Relaxed crystal structures

TaVW (I4mm), relaxed in r2SCAN:
{"group": "I4mm", "cell": {"a": 3.148, "c": 9.499}, "sites": [["Ta", "2a", 0, 0, 0], ["V", "2a", 0, 0, 0.3265], ["W", "2a", 0, 0, 0.6753]]}

TaNbW (Fmm2), relaxed in PBEsol:
{"group": "Fmm2", "cell": {"a": 3.213, "b": 4.607, "c": 13.65}, "sites": [["Ta", "4a", 0, 0, 0], ["Nb", "4a", 0, 0, 0.3267], ["W", "4a", 0, 0, 0.663]]}

TaW3B4 (Pmm2), relaxed in PBEsol:
{"group": "Pmm2", "cell": {"a": 3.087, "b": 3.185, "c": 8.506}, "sites": [["Ta", "1a", 0, 0, 0], ["W", "1b", 0, 0.5, 0.5003], ["W", "1c", 0.5, 0, 0.2929], ["W", "1d", 0.5, 0.5, 0.7867], ["B", "1a", 0, 0, 0.7053], ["B", "1b", 0, 0.5, 0.2079], ["B", "1c", 0.5, 0, 0.5824], ["B", "1d", 0.5, 0.5, 0.0891]]}

Ta5W3 (P4/mmm), relaxed in r2SCAN:
{"group": "P4/mmm", "cell": {"a": 3.244, "c": 13.003}, "sites": [["Ta", "1a", 0, 0, 0], ["Ta", "2g", 0, 0, 0.244], ["Ta", "2h", 0.5, 0.5, 0.3788], ["W", "1b", 0, 0, 0.5], ["W", "2h", 0.5, 0.5, 0.1248]]}

Ta4NbW4 (I4/mmm), relaxed in r2SCAN:
{"group": "I4/mmm", "cell": {"a": 9.73, "c": 3.217}, "sites": [["Ta", "8h", 0.3337, 0.3337, 0], ["Nb", "2a", 0, 0, 0], ["W", "8i", 0.3387, 0, 0]]}

Ta4W5 (I4/mmm), relaxed in r2SCAN:
{"group": "I4/mmm", "cell": {"a": 9.673, "c": 3.212}, "sites": [["Ta", "8i", 0.3272, 0, 0], ["W", "2a", 0, 0, 0], ["W", "8h", 0.3336, 0.3336, 0]]}
